Relaxed structures from a DFT study of Ru on Cu's site at the 1/2⟨110⟩ edge dislocation in Cu (Fm-3m)

They can include metastable forms and reference structures, such as a clean host or a free molecule. Learned potentials proposed many of the starting structures, and made any amorphous part.

The defect in the dipole's cell (Cu743Ru), relaxed in PBEsol with the first 500 atoms held:
744
Lattice="39.2928 0 0 0.0652 24.6673 2.1821 0 0 8.7284" pbc="T T T"
Cu 5.089 1.185 0.643
Cu 7.713 1.241 0.63
Cu 12.999 1.242 0.629
Cu 15.63 1.194 0.639
Cu 10.354 1.254 0.627
Cu 18.799 7.198 0.646
Cu 26.096 0.787 0.714
Cu 28.706 0.751 0.716
Cu 31.32 0.75 0.717
Cu 33.928 0.782 0.716
Cu 23.487 0.863 0.704
Cu 36.534 0.855 0.705
Cu 20.872 0.974 0.684
Cu 39.145 0.963 0.687
Cu 2.47 1.083 0.664
Cu 18.251 1.096 0.66
Cu 4.413 7.314 0.707
Cu 16.393 7.328 0.745
Cu 6.801 7.376 0.841
Cu 14.007 7.36 0.882
Cu 9.194 7.347 0.952
Cu 11.606 7.337 0.968
Cu 11.69 3.262 1.247
Cu 1.09 3.043 1.344
Cu 19.637 3.057 1.338
Cu 3.714 3.163 1.313
Cu 6.355 3.248 1.277
Cu 14.358 3.248 1.267
Cu 17.007 3.177 1.303
Cu 9.016 3.266 1.251
Cu 35.009 8.998 1.342
Cu 27.433 2.8 1.384
Cu 30.016 2.782 1.385
Cu 32.599 2.797 1.386
Cu 35.184 2.846 1.381
Cu 22.25 2.94 1.364
Cu 24.846 2.852 1.379
Cu 37.776 2.931 1.367
Cu 37.483 9.075 1.36
Cu 0.648 9.191 1.385
Cu 3.089 9.328 1.43
Cu 37.361 15.303 1.44
Cu 5.526 9.432 1.498
Cu 15.269 9.433 1.52
Cu 0.508 15.44 1.487
Cu 2.964 15.559 1.514
Cu 5.437 15.64 1.531
Cu 7.921 15.679 1.546
Cu 12.893 15.679 1.548
Cu 10.399 9.442 1.607
Cu 12.832 9.444 1.587
Cu 7.966 9.455 1.571
Cu 10.407 15.689 1.554
Cu 10.356 5.27 1.825
Cu 13.034 5.269 1.841
Cu 4.961 5.233 1.935
Cu 15.742 5.24 1.909
Cu 7.671 5.276 1.856
Cu 21.044 5.02 2.031
Cu 38.989 5.01 2.039
Cu 2.3 5.124 2.001
Cu 18.425 5.138 1.986
Cu 28.745 4.833 2.072
Cu 31.298 4.831 2.073
Cu 23.625 4.925 2.056
Cu 26.189 4.862 2.068
Cu 33.853 4.858 2.071
Cu 36.414 4.918 2.061
Cu 36.209 11.102 2.103
Cu 38.665 11.208 2.132
Cu 1.818 11.341 2.164
Cu 4.266 11.46 2.203
Cu 6.72 11.522 2.248
Cu 36.041 17.319 2.158
Cu 38.456 17.451 2.243
Cu 32.718 23.4 2.246
Cu 35.344 23.451 2.234
Cu 37.963 23.549 2.213
Cu 1.288 23.669 2.191
Cu 19.561 23.681 2.189
Cu 3.9 23.779 2.171
Cu 16.947 23.789 2.17
Cu 6.506 23.856 2.16
Cu 9.114 23.892 2.158
Cu 11.727 23.894 2.159
Cu 14.338 23.862 2.16
Cu 9.175 11.532 2.286
Cu 11.625 11.528 2.291
Cu 14.078 11.518 2.26
Cu 1.626 17.575 2.27
Cu 4.123 17.67 2.273
Cu 6.636 17.729 2.274
Cu 14.188 17.732 2.275
Cu 9.154 17.755 2.276
Cu 11.671 17.755 2.277
Cu 3.779 1.138 2.835
Cu 6.399 1.22 2.817
Cu 14.316 1.224 2.814
Cu 16.941 1.15 2.831
Cu 9.031 1.251 2.81
Cu 11.678 1.251 2.809
Cu 32.547 6.896 2.782
Cu 35.064 6.934 2.784
Cu 37.572 7.008 2.784
Cu 0.765 7.115 2.794
Cu 3.209 7.248 2.841
Cu 30.013 0.746 2.898
Cu 24.791 0.82 2.893
Cu 27.4 0.765 2.898
Cu 32.625 0.761 2.899
Cu 35.231 0.814 2.894
Cu 22.18 0.915 2.877
Cu 37.838 0.906 2.879
Cu 1.16 1.023 2.858
Cu 19.562 1.036 2.854
Cu 17.591 7.269 2.869
Cu 37.408 13.226 2.871
Cu 0.561 13.357 2.907
Cu 3.01 13.484 2.937
Cu 5.608 7.36 2.953
Cu 15.2 7.36 2.996
Cu 5.47 13.57 2.965
Cu 7.936 13.607 2.993
Cu 10.403 13.612 3.007
Cu 12.869 13.604 2.997
Cu 0.148 19.567 3.039
Cu 2.738 19.674 3.008
Cu 5.306 19.753 2.991
Cu 7.864 19.8 2.985
Cu 10.417 19.815 2.985
Cu 12.971 19.803 2.987
Cu 15.529 19.76 2.993
Cu 12.81 7.347 3.118
Cu 7.995 7.365 3.088
Cu 36.807 19.45 3.092
Cu 10.399 7.336 3.155
Cu 7.683 3.263 3.444
Cu 10.353 3.264 3.428
Cu 13.026 3.259 3.437
Cu 20.946 2.996 3.534
Cu 39.077 2.984 3.539
Cu 2.4 3.104 3.512
Cu 18.324 3.12 3.504
Cu 5.032 3.214 3.477
Cu 15.685 3.222 3.467
Cu 33.767 8.975 3.517
Cu 36.248 9.031 3.533
Cu 26.14 2.821 3.565
Cu 28.725 2.787 3.567
Cu 31.308 2.786 3.568
Cu 33.891 2.817 3.567
Cu 23.549 2.892 3.555
Cu 36.479 2.884 3.558
Cu 38.715 9.129 3.553
Cu 1.87 9.259 3.587
Cu 4.307 9.389 3.643
Cu 36.143 15.245 3.589
Cu 38.58 15.371 3.648
Cu 14.05 9.445 3.74
Cu 16.489 9.4 3.664
Cu 6.747 9.452 3.719
Cu 1.733 15.503 3.684
Cu 4.199 15.605 3.705
Cu 6.678 15.664 3.721
Cu 9.164 15.687 3.733
Cu 11.65 15.686 3.735
Cu 14.135 15.665 3.723
Cu 38.032 21.527 3.731
Cu 1.356 21.648 3.703
Cu 3.956 21.751 3.683
Cu 6.545 21.821 3.673
Cu 14.296 21.827 3.674
Cu 16.885 21.76 3.683
Cu 9.128 21.856 3.671
Cu 11.711 21.858 3.672
Cu 9.183 9.448 3.778
Cu 11.615 9.441 3.786
Cu 35.399 21.422 3.766
Cu 9.018 5.274 4.016
Cu 11.693 5.269 4.009
Cu 17.093 5.196 4.133
Cu 6.315 5.265 4.074
Cu 14.385 5.262 4.051
Cu 24.909 4.889 4.246
Cu 35.132 4.884 4.25
Cu 22.338 4.968 4.228
Cu 37.699 4.961 4.234
Cu 0.993 5.065 4.204
Cu 19.741 5.077 4.194
Cu 3.622 5.183 4.154
Cu 27.468 4.844 4.253
Cu 30.021 4.828 4.255
Cu 32.575 4.841 4.255
Cu 34.978 11.068 4.271
Cu 37.438 11.149 4.3
Cu 0.595 11.273 4.329
Cu 5.203 23.822 4.347
Cu 15.642 23.831 4.346
Cu 7.809 23.879 4.34
Cu 10.42 23.897 4.341
Cu 13.033 23.882 4.341
Cu 3.041 11.406 4.365
Cu 5.492 11.499 4.407
Cu 15.305 11.501 4.418
Cu 37.243 17.382 4.391
Cu 0.389 17.517 4.444
Cu 31.399 23.391 4.43
Cu 34.033 23.419 4.424
Cu 36.653 23.495 4.406
Cu 39.272 23.609 4.384
Cu 2.595 23.727 4.363
Cu 18.253 23.739 4.361
Cu 7.948 11.531 4.452
Cu 10.4 11.53 4.475
Cu 12.851 11.526 4.461
Cu 2.872 17.626 4.455
Cu 5.379 17.704 4.455
Cu 7.895 17.745 4.457
Cu 12.93 17.747 4.459
Cu 10.413 17.758 4.459
Cu 20.872 0.974 5.048
Cu 2.47 1.083 5.029
Cu 18.251 1.096 5.024
Cu 5.089 1.185 5.007
Cu 7.713 1.241 4.994
Cu 12.999 1.242 4.993
Cu 15.63 1.194 5.003
Cu 10.354 1.254 4.991
Cu 31.288 6.888 4.963
Cu 33.806 6.911 4.966
Cu 36.32 6.966 4.966
Cu 38.819 7.058 4.969
Cu 1.993 7.179 4.992
Cu 18.799 7.198 5.011
Cu 36.183 13.174 5.033
Cu 26.096 0.787 5.079
Cu 28.706 0.751 5.08
Cu 31.32 0.75 5.081
Cu 33.928 0.782 5.08
Cu 23.487 0.863 5.068
Cu 36.534 0.855 5.07
Cu 39.145 0.963 5.051
Cu 4.413 7.314 5.071
Cu 16.393 7.328 5.109
Cu 38.631 13.289 5.072
Cu 1.784 13.423 5.105
Cu 4.239 13.533 5.133
Cu 6.801 7.376 5.206
Cu 14.007 7.36 5.246
Cu 6.703 13.594 5.162
Cu 9.17 13.612 5.185
Cu 11.636 13.61 5.187
Cu 14.101 13.593 5.167
Cu 38.132 19.508 5.243
Cu 1.447 19.623 5.204
Cu 4.023 19.717 5.18
Cu 6.586 19.781 5.169
Cu 9.141 19.811 5.166
Cu 11.694 19.812 5.167
Cu 14.249 19.785 5.171
Cu 9.194 7.347 5.316
Cu 11.606 7.337 5.332
Cu 35.464 19.403 5.313
Cu 6.355 3.248 5.641
Cu 14.358 3.248 5.632
Cu 9.016 3.266 5.615
Cu 11.69 3.262 5.612
Cu 27.433 2.8 5.749
Cu 35.184 2.846 5.746
Cu 22.25 2.94 5.728
Cu 24.846 2.852 5.743
Cu 37.776 2.931 5.731
Cu 1.09 3.043 5.708
Cu 19.637 3.057 5.702
Cu 3.714 3.163 5.677
Cu 17.007 3.177 5.668
Cu 35.009 8.998 5.707
Cu 37.483 9.075 5.724
Cu 30.016 2.782 5.75
Cu 32.599 2.797 5.75
Cu 0.648 9.191 5.75
Cu 3.089 9.328 5.794
Cu 37.361 15.303 5.804
Cu 5.526 9.432 5.862
Cu 15.269 9.433 5.884
Cu 7.966 9.455 5.936
Cu 0.508 15.44 5.851
Cu 2.964 15.559 5.878
Cu 5.437 15.64 5.896
Cu 7.921 15.679 5.91
Cu 10.407 15.689 5.918
Cu 12.893 15.679 5.912
Cu 36.717 21.469 5.93
Cu 39.343 21.589 5.898
Cu 2.658 21.703 5.874
Cu 5.251 21.791 5.859
Cu 7.837 21.843 5.854
Cu 13.003 21.847 5.855
Cu 15.589 21.798 5.86
Cu 10.42 21.861 5.854
Cu 10.399 9.442 5.971
Cu 12.832 9.444 5.951
Cu 34.075 21.391 5.966
Cu 7.671 5.276 6.22
Cu 10.356 5.27 6.189
Cu 13.034 5.268 6.205
Cu 18.425 5.138 6.35
Cu 4.961 5.233 6.299
Cu 15.742 5.24 6.273
Cu 28.745 4.833 6.436
Cu 31.298 4.831 6.437
Cu 23.625 4.925 6.421
Cu 26.189 4.862 6.432
Cu 33.853 4.858 6.435
Cu 36.414 4.918 6.425
Cu 21.044 5.02 6.395
Cu 38.989 5.01 6.403
Cu 2.3 5.124 6.365
Cu 36.209 11.102 6.468
Cu 38.665 11.208 6.496
Cu 1.818 11.341 6.528
Cu 36.041 17.319 6.522
Cu 3.9 23.779 6.536
Cu 16.947 23.789 6.534
Cu 6.506 23.856 6.524
Cu 9.114 23.892 6.523
Cu 11.727 23.894 6.523
Cu 14.338 23.862 6.525
Cu 4.266 11.46 6.567
Cu 6.72 11.522 6.612
Cu 9.175 11.532 6.65
Cu 14.078 11.518 6.624
Cu 38.456 17.451 6.607
Cu 1.626 17.575 6.634
Cu 4.123 17.67 6.637
Cu 6.636 17.729 6.638
Cu 14.188 17.732 6.639
Cu 9.154 17.755 6.641
Cu 11.671 17.755 6.642
Cu 32.718 23.4 6.61
Cu 35.344 23.451 6.598
Cu 37.963 23.549 6.577
Cu 1.288 23.669 6.555
Cu 19.561 23.681 6.553
Cu 11.625 11.528 6.655
Cu 32.547 6.896 7.146
Cu 35.064 6.934 7.148
Cu 37.572 7.008 7.148
Cu 22.18 0.915 7.241
Cu 37.838 0.906 7.243
Cu 1.16 1.023 7.222
Cu 19.562 1.036 7.218
Cu 3.779 1.138 7.199
Cu 6.399 1.22 7.181
Cu 14.316 1.224 7.178
Cu 16.941 1.15 7.195
Cu 9.031 1.251 7.173
Cu 11.678 1.251 7.173
Cu 0.765 7.115 7.157
Cu 3.209 7.248 7.204
Cu 17.591 7.269 7.233
Cu 37.408 13.226 7.235
Cu 30.013 0.746 7.262
Cu 24.791 0.82 7.256
Cu 27.4 0.765 7.262
Cu 32.625 0.761 7.263
Cu 35.231 0.814 7.258
Cu 5.608 7.36 7.316
Cu 0.561 13.357 7.271
Cu 3.01 13.484 7.302
Cu 5.47 13.57 7.33
Cu 7.864 19.8 7.349
Cu 10.417 19.815 7.349
Cu 15.2 7.36 7.36
Cu 7.936 13.607 7.357
Cu 10.403 13.612 7.371
Cu 12.869 13.604 7.362
Cu 0.148 19.567 7.403
Cu 2.738 19.674 7.372
Cu 5.306 19.753 7.355
Cu 12.971 19.803 7.351
Cu 15.529 19.76 7.357
Cu 10.399 7.336 7.519
Cu 12.809 7.347 7.482
Cu 7.995 7.365 7.452
Cu 36.807 19.45 7.456
Cu 5.032 3.214 7.841
Cu 15.685 3.222 7.83
Cu 7.683 3.263 7.808
Cu 10.353 3.264 7.792
Cu 13.026 3.259 7.801
Cu 26.14 2.821 7.929
Cu 28.725 2.787 7.931
Cu 31.308 2.786 7.932
Cu 33.891 2.817 7.931
Cu 23.549 2.892 7.919
Cu 36.479 2.884 7.921
Cu 20.946 2.996 7.898
Cu 39.077 2.984 7.902
Cu 2.4 3.104 7.875
Cu 18.324 3.12 7.868
Cu 33.767 8.975 7.881
Cu 36.248 9.031 7.896
Cu 38.715 9.129 7.917
Cu 1.87 9.259 7.951
Cu 4.307 9.389 8.007
Cu 16.489 9.4 8.028
Cu 36.143 15.245 7.954
Cu 38.58 15.371 8.013
Cu 1.733 15.503 8.049
Cu 3.956 21.751 8.048
Cu 6.545 21.821 8.037
Cu 14.296 21.827 8.038
Cu 16.885 21.76 8.048
Cu 9.128 21.856 8.036
Cu 11.711 21.858 8.036
Cu 9.183 9.448 8.142
Cu 14.05 9.445 8.104
Cu 6.747 9.452 8.083
Cu 4.199 15.605 8.07
Cu 6.678 15.664 8.086
Cu 9.164 15.687 8.098
Cu 11.65 15.686 8.099
Cu 14.135 15.665 8.088
Cu 35.399 21.422 8.13
Cu 38.032 21.527 8.095
Cu 1.356 21.648 8.067
Cu 11.615 9.441 8.15
Cu 6.315 5.265 8.438
Cu 9.018 5.274 8.38
Cu 11.693 5.269 8.373
Cu 14.385 5.262 8.414
Cu 3.622 5.183 8.518
Cu 17.093 5.196 8.497
Cu 27.468 4.844 8.616
Cu 30.021 4.828 8.618
Cu 32.575 4.841 8.619
Cu 24.909 4.889 8.609
Cu 35.132 4.884 8.613
Cu 22.338 4.968 8.592
Cu 37.699 4.961 8.597
Cu 0.993 5.065 8.568
Cu 19.741 5.077 8.558
Cu 34.978 11.068 8.635
Cu 37.438 11.149 8.663
Cu 0.595 11.273 8.693
Cu 3.041 11.406 8.729
Cu 39.272 23.609 8.749
Cu 2.595 23.727 8.727
Cu 18.253 23.739 8.725
Cu 5.203 23.822 8.711
Cu 15.642 23.831 8.711
Cu 7.809 23.879 8.705
Cu 10.42 23.897 8.706
Cu 13.033 23.882 8.706
Cu 5.492 11.499 8.771
Cu 7.948 11.531 8.816
Cu 10.4 11.53 8.839
Cu 12.851 11.526 8.825
Cu 15.305 11.501 8.782
Cu 37.243 17.382 8.756
Cu 0.389 17.517 8.809
Cu 2.872 17.626 8.82
Cu 5.379 17.704 8.82
Cu 7.895 17.745 8.822
Cu 12.93 17.747 8.823
Cu 10.413 17.758 8.824
Cu 31.399 23.391 8.795
Cu 34.033 23.419 8.789
Cu 36.653 23.495 8.771
Cu 31.288 6.888 9.327
Cu 33.806 6.911 9.329
Cu 36.32 6.966 9.33
Cu 38.819 7.058 9.332
Cu 1.993 7.179 9.356
Cu 36.183 13.174 9.398
Cu 38.631 13.289 9.437
Cu 1.784 13.423 9.47
Cu 4.239 13.533 9.498
Cu 6.703 13.594 9.527
Cu 9.17 13.612 9.549
Cu 14.101 13.593 9.532
Cu 4.023 19.717 9.545
Cu 6.586 19.781 9.534
Cu 9.141 19.811 9.531
Cu 11.694 19.812 9.532
Cu 14.249 19.785 9.536
Cu 11.636 13.61 9.552
Cu 38.132 19.508 9.608
Cu 1.447 19.623 9.568
Cu 35.464 19.403 9.677
Cu 2.658 21.703 10.239
Cu 5.251 21.791 10.224
Cu 7.837 21.843 10.218
Cu 13.003 21.847 10.22
Cu 15.589 21.798 10.224
Cu 10.42 21.861 10.219
Cu 34.075 21.391 10.331
Cu 36.717 21.469 10.295
Cu 39.343 21.589 10.263
Cu 25.07 8.999 1.347
Cu 27.553 8.963 1.329
Cu 30.038 8.955 1.322
Cu 32.525 8.961 1.328
Cu 22.599 9.081 1.367
Cu 20.146 9.207 1.397
Cu 17.708 9.345 1.447
Ru 25.177 15.218 1.364
Cu 34.928 15.206 1.37
Cu 22.696 15.313 1.436
Cu 20.277 15.451 1.481
Cu 15.37 15.644 1.532
Cu 17.835 15.569 1.512
Cu 28.855 17.31 1.913
Cu 31.263 17.301 1.92
Cu 26.459 17.308 2.01
Cu 33.656 17.27 2.021
Cu 26.347 11.045 2.079
Cu 28.812 11.034 2.054
Cu 31.278 11.031 2.054
Cu 33.745 11.046 2.075
Cu 23.881 11.102 2.109
Cu 21.429 11.22 2.136
Cu 24.05 17.355 2.149
Cu 18.981 11.356 2.171
Cu 16.532 11.468 2.211
Cu 21.643 17.463 2.235
Cu 27.432 23.407 2.246
Cu 30.08 23.394 2.25
Cu 24.802 23.459 2.235
Cu 22.181 23.56 2.212
Cu 19.188 17.587 2.268
Cu 16.697 17.678 2.273
Cu 24.998 6.938 2.785
Cu 27.512 6.898 2.782
Cu 30.03 6.885 2.78
Cu 22.494 7.016 2.788
Cu 20.019 7.129 2.805
Cu 25.143 13.127 2.842
Cu 27.598 13.119 2.785
Cu 30.05 13.115 2.764
Cu 32.502 13.112 2.784
Cu 34.957 13.138 2.828
Cu 22.69 13.236 2.871
Cu 20.243 13.37 2.905
Cu 17.793 13.494 2.936
Cu 15.333 13.572 2.97
Cu 20.69 19.58 3.044
Cu 18.099 19.685 3.011
Cu 23.326 19.474 3.105
Cu 26.043 19.398 3.188
Cu 28.731 19.376 3.228
Cu 31.408 19.372 3.226
Cu 34.109 19.376 3.174
Cu 23.833 9.036 3.539
Cu 26.311 8.979 3.521
Cu 28.795 8.957 3.506
Cu 31.281 8.956 3.506
Cu 26.416 15.2 3.538
Cu 28.845 15.204 3.459
Cu 31.273 15.198 3.461
Cu 33.705 15.19 3.513
Cu 21.37 9.141 3.561
Cu 18.926 9.277 3.601
Cu 23.947 15.258 3.599
Cu 21.51 15.383 3.641
Cu 19.07 15.514 3.682
Cu 16.61 15.612 3.704
Cu 22.102 21.545 3.736
Cu 19.487 21.66 3.704
Cu 24.744 21.433 3.771
Cu 27.406 21.394 3.803
Cu 30.074 21.38 3.812
Cu 32.746 21.38 3.798
Cu 27.649 17.297 4.134
Cu 30.058 17.31 4.088
Cu 32.463 17.285 4.142
Cu 27.578 11.042 4.245
Cu 30.045 11.032 4.232
Cu 32.512 11.035 4.244
Cu 25.113 11.069 4.28
Cu 22.655 11.161 4.303
Cu 20.205 11.288 4.334
Cu 25.256 17.292 4.256
Cu 34.848 17.278 4.274
Cu 17.757 11.419 4.371
Cu 22.856 17.396 4.38
Cu 20.423 17.528 4.439
Cu 26.115 23.429 4.422
Cu 28.755 23.397 4.432
Cu 23.492 23.505 4.407
Cu 20.868 23.623 4.385
Cu 17.945 17.638 4.454
Cu 15.443 17.71 4.456
Cu 26.255 6.914 4.965
Cu 28.771 6.89 4.963
Cu 23.744 6.972 4.968
Cu 21.253 7.069 4.975
Cu 26.372 13.125 4.994
Cu 28.825 13.116 4.951
Cu 31.277 13.111 4.952
Cu 33.729 13.119 4.986
Cu 23.914 13.183 5.038
Cu 21.464 13.299 5.068
Cu 19.017 13.435 5.103
Cu 16.563 13.539 5.135
Cu 19.39 19.636 5.208
Cu 16.811 19.728 5.182
Cu 24.681 19.412 5.322
Cu 22.002 19.521 5.252
Cu 27.392 19.379 5.394
Cu 30.073 19.376 5.416
Cu 32.753 19.368 5.389
Cu 30.057 15.203 5.633
Cu 25.071 9.001 5.713
Cu 27.552 8.968 5.694
Cu 30.038 8.955 5.686
Cu 32.525 8.961 5.692
Cu 22.6 9.087 5.73
Cu 25.18 15.217 5.729
Cu 27.629 15.199 5.667
Cu 32.488 15.19 5.662
Cu 34.924 15.206 5.734
Cu 20.146 9.207 5.76
Cu 17.707 9.344 5.811
Cu 22.73 15.312 5.79
Cu 20.295 15.45 5.845
Cu 15.374 15.644 5.897
Cu 17.843 15.568 5.875
Cu 23.424 21.478 5.933
Cu 20.794 21.599 5.901
Cu 18.183 21.715 5.875
Cu 26.071 21.406 5.966
Cu 28.737 21.382 5.992
Cu 31.412 21.379 5.991
Cu 28.849 17.305 6.279
Cu 31.262 17.301 6.283
Cu 28.814 11.033 6.418
Cu 31.279 11.03 6.417
Cu 33.745 11.046 6.439
Cu 26.346 11.053 6.444
Cu 26.449 17.288 6.367
Cu 33.655 17.269 6.386
Cu 23.882 11.11 6.474
Cu 21.426 11.217 6.5
Cu 18.98 11.355 6.533
Cu 24.059 17.326 6.499
Cu 16.532 11.467 6.576
Cu 21.649 17.459 6.599
Cu 19.191 17.586 6.631
Cu 16.697 17.678 6.638
Cu 27.432 23.407 6.61
Cu 30.076 23.39 6.613
Cu 24.802 23.458 6.6
Cu 22.181 23.559 6.577
Cu 24.998 6.936 7.149
Cu 27.512 6.898 7.145
Cu 30.031 6.884 7.144
Cu 27.603 13.115 7.147
Cu 30.053 13.112 7.128
Cu 32.504 13.111 7.148
Cu 22.495 7.016 7.151
Cu 20.018 7.128 7.168
Cu 25.142 13.146 7.194
Cu 34.957 13.138 7.192
Cu 22.683 13.23 7.231
Cu 20.238 13.367 7.267
Cu 17.79 13.493 7.301
Cu 15.332 13.572 7.333
Cu 20.693 19.577 7.41
Cu 18.098 19.685 7.375
Cu 26.039 19.396 7.539
Cu 34.108 19.376 7.538
Cu 23.339 19.457 7.466
Cu 28.733 19.375 7.592
Cu 31.411 19.371 7.591
Cu 28.847 15.201 7.824
Cu 31.273 15.197 7.82
Cu 23.832 9.034 7.901
Cu 26.311 8.976 7.883
Cu 28.797 8.953 7.87
Cu 31.282 8.955 7.87
Cu 21.368 9.135 7.925
Cu 26.411 15.202 7.858
Cu 33.706 15.19 7.878
Cu 23.941 15.251 7.919
Cu 18.925 9.277 7.965
Cu 21.51 15.377 8.004
Cu 19.07 15.513 8.042
Cu 16.61 15.611 8.068
Cu 24.745 21.432 8.134
Cu 22.107 21.536 8.097
Cu 19.487 21.659 8.068
Cu 27.404 21.39 8.165
Cu 30.075 21.38 8.175
Cu 32.747 21.38 8.163
Cu 30.057 17.308 8.449
Cu 27.649 17.298 8.494
Cu 32.462 17.282 8.507
Cu 27.583 11.031 8.608
Cu 30.047 11.029 8.596
Cu 32.512 11.035 8.609
Cu 25.114 11.065 8.637
Cu 25.257 17.311 8.609
Cu 34.848 17.278 8.638
Cu 22.649 11.148 8.666
Cu 20.202 11.285 8.698
Cu 17.757 11.419 8.736
Cu 22.86 17.383 8.741
Cu 20.87 23.62 8.747
Cu 20.426 17.525 8.803
Cu 17.948 17.636 8.818
Cu 15.444 17.71 8.821
Cu 26.115 23.427 8.788
Cu 28.754 23.396 8.795
Cu 23.491 23.504 8.771
Cu 26.255 6.913 9.329
Cu 28.771 6.888 9.328
Cu 23.744 6.971 9.332
Cu 21.252 7.067 9.339
Cu 26.383 13.103 9.344
Cu 28.831 13.112 9.316
Cu 31.279 13.111 9.315
Cu 33.73 13.119 9.352
Cu 23.902 13.156 9.389
Cu 21.459 13.295 9.434
Cu 19.016 13.434 9.467
Cu 16.562 13.539 9.5
Cu 16.812 19.727 9.547
Cu 22.008 19.516 9.615
Cu 19.391 19.635 9.57
Cu 24.687 19.422 9.689
Cu 27.4 19.388 9.758
Cu 30.071 19.375 9.777
Cu 32.753 19.368 9.754
Cu 27.656 15.2 10.023
Cu 30.072 15.202 9.998
Cu 32.495 15.19 10.027
Cu 18.184 21.714 10.238
Cu 26.073 21.405 10.334
Cu 23.424 21.48 10.298
Cu 20.795 21.599 10.263
Cu 28.743 21.39 10.357
Cu 31.411 21.378 10.354
